Relaxed structures: VY on amorphous HfO2

The learned potential PET-MAD made the oxide and the electrode by melting and quenching. DFT then relaxed the atoms toward forces of 0.1 eV/Å.

A periodic stack of oxide and electrode (Hf42O84V26Y26), relaxed in r2SCAN:
178
Lattice="10.5 0 0 0 10.5 0 0 0 25.186" pbc="T T T"
Hf 2.828 2.493 0.019
Hf 8.265 5.967 0.041
O 1.346 6.491 0.012
O 4.036 4.239 0.218
Hf 6.168 3.397 0.598
O 8.22 3.92 0.562
Hf 5.273 0.259 0.703
Hf 5.71 7.349 0.993
O 9.382 8.749 1.026
O 1.46 8.863 1.02
O 4.127 9.086 0.977
O 6.768 9.292 1.134
O 2.049 1.028 1.334
Hf 10.164 3.809 1.279
O 9.849 5.823 1.316
O 3.753 6.661 1.308
O 4.604 2.113 1.421
Hf 0.137 10.463 1.453
O 1.853 3.589 1.662
O 7.487 6.737 1.945
Hf 0.53 7.334 1.982
O 10.21 2.008 2.116
Hf 3.457 4.907 2.225
O 5.551 4.593 2.281
O 8.666 0.029 2.7
O 7.062 2.593 2.709
O 5.429 0.127 2.764
Hf 7.896 8.653 2.872
O 1.579 5.895 3.044
O 5.47 7.986 3.063
Hf 3.86 9.338 3.134
Hf 1.861 1.906 3.179
O 9.154 4.105 3.301
O 0.776 0.103 3.389
O 9.819 8.048 3.547
Hf 7.108 4.602 3.552
O 2.036 8.403 3.642
Hf 8.801 1.753 3.744
Hf 5.254 1.936 3.667
O 3.434 3.247 3.752
O 3.331 0.706 3.983
O 4.072 5.856 4.043
O 0.559 2.554 4.624
O 7.109 6.203 4.688
Hf 2.349 6.775 4.832
O 7.114 1.302 4.893
O 5.753 3.719 4.88
O 7.295 8.779 4.901
Hf 10.355 4.391 4.958
Hf 0.481 9.423 5.042
Hf 5.419 7.346 5.131
O 4.255 9.035 5.146
O 9.55 0.546 5.31
Hf 3.837 4.299 5.674
O 1.786 4.942 5.654
Hf 4.031 0.426 6.135
O 9.829 5.922 6.1
O 1.662 0.094 6.231
Hf 8.271 7.158 6.174
O 3.844 6.43 6.286
O 1.447 7.884 6.272
Hf 7.876 10.314 6.275
O 9.46 8.798 6.384
O 3.794 2.435 6.582
Y 6.506 2.648 6.761
O 5.883 0.228 6.926
Y 0.112 1.846 6.945
O 6.224 7.309 6.995
V 8.894 4.442 7.564
Y 0.979 5.93 7.713
Y 1.966 9.408 8.111
Y 4.638 6.204 8.349
V 9.15 8.742 8.503
V 7.391 6.977 8.614
Y 3.6 2.989 8.836
V 8.331 2.353 9.083
Y 6.101 10.024 9.088
V 9.178 0.018 9.199
V 7.057 4.539 9.302
V 9.916 3.966 9.549
V 9.19 6.233 9.889
V 3.719 0.584 10.617
V 6.057 2.372 10.565
Y 0.986 1.74 10.854
V 8.16 8.448 10.89
Y 1.858 5.251 11.038
V 6.755 6.459 11.073
Y 0.564 8.789 11.138
Y 4.124 8.093 11.286
V 7.889 3.997 11.377
V 5.115 4.684 11.443
Y 8.353 0.995 11.95
V 3.797 2.486 11.96
V 5.356 0.282 12.138
V 6.846 8.428 12.84
Y 9.415 6.132 12.893
V 6.03 2.587 13.135
V 2.811 0.261 13.256
V 6.498 5.247 13.518
V 5.135 6.644 13.582
Y 3.303 4.444 14.078
V 8.214 3.543 14.198
Y 9.636 9.521 14.319
V 6.573 10.413 14.307
V 4.068 1.266 14.404
Y 2.255 7.9 14.364
V 4.824 9.122 14.436
Y 0.575 2.35 14.568
V 7.949 1.751 14.899
Y 7.146 7.4 15.769
Y 5.686 3.325 16.073
Y 0.134 6.081 16.271
Y 2.302 0.109 16.716
Y 6.031 10.433 17.108
Y 8.76 3.398 17.381
Y 3.443 6.884 17.619
Y 2.751 3.409 17.754
Y 9.37 9.538 17.91
O 7.305 8.387 18.006
O 7.262 4.87 18.363
O 2.405 1.147 18.705
Hf 8.347 6.522 18.735
O 4.92 9.762 18.922
O 5.162 6.487 19.022
O 9.265 2.649 19.321
O 9.884 7.917 19.348
Hf 0.575 1.848 19.517
O 1.449 3.757 19.517
Hf 5.549 4.548 19.521
O 4.004 3.037 19.712
O 2.548 7.071 19.718
Hf 5.966 8.21 19.659
Hf 4.181 0.928 19.903
Hf 0.715 6.169 19.881
O 9.49 0.172 20.038
O 9.204 5.668 20.439
Hf 7.967 1.777 20.672
O 6.971 3.57 20.803
O 6.095 0.92 20.922
O 7.535 8.409 20.915
O 2.954 9.935 20.886
Hf 2.723 3.616 21.289
Hf 9.68 9.021 21.341
O 1.389 1.949 21.399
O 4.395 4.85 21.469
O 0.745 7.744 21.529
Hf 2.845 7.962 21.548
O 4.935 8.033 21.452
O 1.23 5.082 21.585
O 3.924 1.712 21.898
Hf 8.267 4.81 21.896
O 9.299 3.075 22.005
O 0.25 10.444 22.402
Hf 2.422 0.453 22.636
O 6.668 5.935 22.572
O 8.002 1.101 22.666
Hf 6.556 8.014 22.779
Hf 5.846 1.364 22.995
O 8.624 8.846 23.057
O 2.852 6.486 23.157
Hf 10.086 1.676 23.277
O 2.666 3.849 23.399
O 2.644 9.093 23.356
Hf 4.732 5.221 23.484
O 9.397 5.64 23.49
Hf 1.056 5.269 23.58
O 5.794 3.315 23.658
O 6.116 9.863 23.716
O 1.48 1.486 24.05
O 4.884 7.324 24.194
O 4.061 1.014 24.291
O 0.238 3.588 24.552
O 7.354 7.662 24.67
Hf 8.083 9.764 24.758
Hf 2.867 7.821 24.908
O 9.566 0.655 24.979
O 6.765 1.369 25.103
O 6.257 5.426 25.153

A periodic stack of oxide and electrode (Hf42O84V26Y26), relaxed in r2SCAN:
178
Lattice="10.5 0 0 0 10.5 0 0 0 25.7827" pbc="T T T"
O 10.108 1.939 0.122
O 5.008 3.34 0.065
Hf 7.215 3.713 0.111
O 0.408 5.779 0.07
Hf 0.646 3.746 0.34
O 2.653 4.231 0.262
O 0.451 8.692 0.289
Hf 0.789 0.193 0.372
O 6.916 8.619 0.413
O 2.765 7.109 0.589
Hf 4.296 5.465 0.781
O 6.472 5.383 0.906
O 5.204 0.738 1.118
O 8.998 7.166 1.229
Hf 3.511 2.473 1.28
Hf 0.783 7.105 1.499
Hf 3.891 8.85 1.776
O 2.298 10.133 1.773
O 7.229 2.577 1.862
O 4.97 7.107 1.942
Hf 7.06 7.08 1.885
O 9.859 3.724 2.047
Hf 9.11 1.77 2.069
O 1.665 2.822 2.112
O 0.044 0.406 2.276
O 4.169 4.281 2.35
O 7.88 0.252 2.885
Hf 5.947 1.06 3.004
O 0.718 5.768 3.064
O 2.431 7.922 3.08
O 4.107 1.978 3.238
O 10.329 8.217 3.184
O 4.756 9.743 3.305
Hf 1.155 9.729 3.541
O 7.782 5.732 3.599
O 7.008 8.146 3.597
Hf 0.726 3.706 3.746
O 9.384 2.333 4.052
Hf 4.356 3.761 4.308
O 2.455 4.593 4.426
O 6.264 2.798 4.483
Hf 9.909 6.684 4.503
Hf 8.026 3.878 4.558
Hf 2.752 6.601 4.6
Hf 8.108 9.613 4.582
O 4.813 5.802 4.651
O 10.093 10.261 4.845
O 6.32 0.188 4.9
O 9.855 4.729 5.054
O 2.394 10.042 5.097
Hf 6.569 6.719 5.158
O 1.14 2.401 5.397
Hf 4.445 9.684 5.439
O 1.024 7.139 5.542
O 8.575 7.773 5.593
O 3.52 7.814 5.973
Hf 9.991 1.406 6.079
O 7.179 5.018 6.067
O 3.881 3.417 6.229
O 6.018 8.351 6.157
O 4.437 0.973 6.386
O 8.331 2.712 6.376
O 8.194 0.106 6.493
Hf 6.561 1.449 6.57
Hf 2.662 1.908 6.901
Y 1.609 8.811 7.071
O 0.831 0.528 7.314
V 4.64 8.158 7.747
Y 4.79 4.449 7.935
Y 8.378 4.51 7.873
Y 7.627 8.848 7.871
V 4.596 0.059 8.336
V 1.959 3.768 9.481
V 2.609 6.398 9.521
Y 0.926 0.755 9.59
V 10.338 6.609 9.61
V 3.096 8.977 9.608
V 3.599 2.164 9.723
V 5.156 6.801 9.739
Y 6.539 1.728 9.915
V 7.58 6.758 10.037
V 5.656 9.092 10.274
V 0.612 8.064 10.547
V 6.5 4.676 10.718
V 3.801 4.544 10.759
Y 9.582 3.699 10.922
V 3.913 0.184 11.262
V 3.521 7.595 11.445
Y 8.34 9.608 11.554
V 9.155 6.665 11.924
V 6.522 7.313 12.22
V 1.833 9.402 12.236
Y 2.261 2.323 12.402
Y 1.408 5.755 12.357
V 7.545 2.596 12.55
V 5.222 3.158 12.538
V 4.79 5.635 12.582
V 7.439 5.006 12.809
V 4.835 9.229 12.775
V 5.845 0.886 12.865
V 0.049 8.376 13.429
Y 9.971 1.107 13.674
V 8.836 7.459 14.127
Y 9.565 4.428 14.6
Y 3.223 7.724 14.555
Y 3.693 0.568 15.039
Y 7.01 9.659 14.955
Y 3.148 4.302 15.07
Y 6.742 2.544 15.319
Y 6.285 6.047 15.309
Y 0.202 9.724 16.181
Y 0.542 6.642 16.545
Y 0.987 2.558 17.078
Y 7.92 7.91 17.797
Y 4.512 3.338 17.939
Y 3.759 7.272 17.983
Y 8.638 4.549 18.252
O 1.619 6.926 18.747
O 0.435 0.141 18.831
Y 8.708 0.818 18.752
Hf 1.63 4.91 19.108
O 3.756 5.068 19.11
O 3.683 1.651 19.173
O 1.161 2.769 19.348
Hf 0.338 8.489 19.267
O 8.605 9.177 19.639
O 8.989 2.898 19.849
O 5.932 3.477 19.772
Hf 1.971 0.942 20.043
O 4.348 7.438 20.145
Hf 5.385 5.519 20.214
Hf 5.274 1.23 20.388
O 7.37 1.022 20.513
O 1.837 9.292 20.721
Hf 8.731 6.41 20.819
O 5.622 9.758 20.836
O 10.319 7.688 21.118
O 1.837 4.553 21.204
Hf 7.526 3.163 21.273
Hf 0.091 3.384 21.255
Hf 7.606 9.562 21.445
O 3.577 0.553 21.485
Hf 3.921 8.884 21.457
O 7.032 5.172 21.573
O 1.286 1.698 21.798
O 7.291 7.606 21.752
O 5.847 2.283 22.03
O 9.559 5.015 22.08
O 4.532 5.313 22.064
O 9.48 10.101 22.22
O 8.972 2.446 22.546
Hf 0.592 8.873 22.586
Hf 2.657 4.879 22.928
O 4.867 7.985 23.008
Hf 6.221 6.235 23.232
O 2.042 6.801 23.206
O 3.344 2.959 23.338
O 2.59 9.356 23.261
Hf 2.535 1.037 23.43
O 7.345 10.035 23.536
O 0.868 4.154 23.84
O 10.079 7.702 23.836
Hf 8.977 0.875 23.865
Hf 5.252 2.679 23.88
O 0.601 0.234 23.988
O 6.536 4.272 23.964
Hf 9.831 5.591 24.037
O 4.608 0.738 24.051
O 7.89 6.636 24.322
Hf 3.363 7.753 24.435
O 4.516 6.052 24.583
O 7.056 1.759 24.854
O 9.02 4.195 25.221
Hf 6.002 10.333 25.219
Hf 8.835 8.313 25.401
O 2.362 1.451 25.512
O 4.349 9.109 25.589
O 9.009 10.297 25.625

A periodic stack of oxide and electrode (Hf42O84V26Y26), relaxed in r2SCAN:
178
Lattice="10.5 0 0 0 10.5 0 0 0 25.2642" pbc="T T T"
Hf 5.557 1.75 0.083
Hf 8.287 4.55 0.127
Hf 3.244 9.122 0.143
Hf 8.655 9.201 0.18
Hf 5.57 6.73 0.387
O 1.845 0.188 0.666
O 1.452 5.205 0.792
O 6.91 8.504 0.829
O 4.416 0.247 0.921
O 9.961 7.901 1.044
O 7.078 0.724 1.077
O 3.928 5.565 1.22
O 2.053 7.806 1.21
O 7.01 5.673 1.378
O 2.692 2.993 1.543
O 9.668 5.183 1.528
O 0.089 2.16 1.645
O 5.37 2.951 1.597
O 4.497 8.134 1.697
O 8.027 3.342 1.909
O 9.353 10.133 1.874
Hf 0.746 4.008 2.286
Hf 5.974 9.858 2.317
Hf 8.591 1.487 2.441
Hf 2.63 0.886 2.49
Hf 4.178 3.977 2.719
Hf 3.064 6.909 2.79
Hf 10.3 8.605 2.981
Hf 8.222 5.246 3.055
O 8.799 7.183 3.328
O 1.321 10.075 3.339
O 4.794 5.789 3.406
O 4.242 10.458 3.416
O 2.266 4.818 3.492
O 7.155 0.7 3.569
O 1.168 7.254 3.747
O 1.945 2.131 3.92
O 9.794 4.185 3.893
O 6.41 8.809 3.986
O 9.602 1.447 4.354
O 4.454 3.366 4.614
O 3.638 7.71 4.578
O 7.113 5.773 4.725
O 9.409 9.418 4.652
Hf 7.856 7.69 5.103
Hf 0.853 0.284 5.261
Hf 4.555 9.428 5.267
Hf 2.43 3.488 5.421
Hf 4.988 6.028 5.363
Hf 7.939 0.397 5.511
Hf 9.712 3.069 5.697
Hf 1.161 6.59 5.69
O 7.661 2.553 5.775
O 2.857 10.49 5.777
O 5.818 0.515 5.928
O 9.726 7.038 5.966
O 3.082 5.441 6.055
O 5.776 7.689 6.119
O 0.68 4.585 6.17
O 0.979 2.077 6.305
Hf 5.658 2.652 6.43
O 7.799 9.128 6.645
O 5.562 4.735 6.839
O 3.536 2.837 6.958
Y 9.812 8.646 7.63
Y 3.207 0.816 7.844
V 8.083 2.255 7.944
V 6.102 0.34 8.073
V 2.305 8.02 8.129
Y 6.295 8.118 8.232
Y 3.627 4.739 8.325
Y 7.123 4.939 8.426
Y 10.396 4.872 8.378
Y 0.058 1.416 8.641
V 6.222 2.205 9.295
V 1.333 7.153 9.403
V 7.937 0.295 10.013
V 9.063 6.782 10.086
V 5.406 10.146 10.399
V 8.682 2.948 10.531
Y 3.893 7.158 10.87
V 9.359 8.854 10.856
Y 1.716 9.891 10.866
V 6.939 7.91 11.054
Y 3.871 2.091 11.273
Y 1.237 4.066 11.285
Y 6.152 4.686 11.464
V 6.863 1.613 11.749
V 0.388 7.046 11.748
V 9.469 0.935 11.792
V 8.976 5.104 11.801
V 4.823 9.847 12.325
V 7.361 9.7 12.521
V 8.504 7.074 12.96
V 9.883 9.309 13.135
V 6 7.221 13.258
V 8.553 3.008 13.353
Y 3.958 5.104 13.797
Y 2.517 8.327 13.929
Y 0.962 1.452 13.997
V 8.421 0.497 14.311
V 7.34 5.128 14.324
Y 0.208 5.415 14.263
Y 5.589 1.853 14.425
V 5.559 9.274 14.574
V 7.734 8.395 14.809
V 8.685 2.998 15.245
Y 10.264 8.949 16.071
Y 5.7 6.858 16.344
Y 2.608 3.643 16.39
Y 3.426 10.386 16.835
Y 8.848 5.785 16.903
Y 7.024 10.263 17.239
Y 6.024 3.699 17.321
Y 2.286 7.014 17.291
Y 10.433 1.872 17.726
O 1.794 2.987 18.202
O 0.264 7.767 18.215
O 2.973 8.701 18.697
O 4.519 0.464 18.901
O 4.399 3.212 19.035
O 6.726 8.643 19.143
Hf 1.144 9.632 19.09
O 8.957 5.476 19.162
O 7.415 0.677 19.256
O 6.981 3.364 19.255
O 2.003 5.84 19.449
Hf 2.749 1.795 19.525
O 9.68 2.555 19.631
Hf 7.087 6.686 19.552
Hf 3.882 5.138 19.69
Hf 4.716 8.992 19.689
O 5.052 6.825 19.756
Hf 0.173 6.636 19.948
O 9.874 10.12 19.94
Hf 5.839 1.789 20.082
Hf 8.47 3.878 20.458
O 8.754 7.646 20.628
Hf 7.985 9.686 20.591
O 2.019 0.206 20.797
O 1.036 8.127 20.972
O 5.919 10.287 21.041
Hf 0.028 1.314 21.053
O 4.133 1.8 21.271
O 7.221 5.483 21.399
O 1.557 2.761 21.455
O 4.469 4.667 21.513
O 10.026 5.457 21.584
O 3.913 8.711 21.565
O 6.849 2.782 21.777
O 8.675 0.506 21.927
O 9.426 2.933 22.091
Hf 2.065 9.22 22.267
O 7.123 8.418 22.459
Hf 8.505 6.852 22.661
Hf 2.88 1.754 22.775
Hf 5.926 4.5 22.794
Hf 5.453 9.494 22.881
O 1.031 0.567 23.064
Hf 0.327 4.174 23.059
Hf 8.105 1.808 23.328
O 3.542 10.396 23.515
O 1.856 5.43 23.608
O 6.39 0.597 23.731
O 9.494 8.108 23.871
O 7.19 5.914 24.001
O 1.836 8.284 24.037
O 4.185 2.753 24.051
O 9.721 5.564 24.129
O 1.63 2.875 24.172
O 4.747 5.366 24.23
O 6.907 3.228 24.401
O 4.79 8.205 24.361
O 9.561 3.029 24.504
O 9.197 0.494 24.588
Hf 3.047 4.423 24.927
Hf 0.451 1.382 25.029
Hf 0.685 6.897 25.055
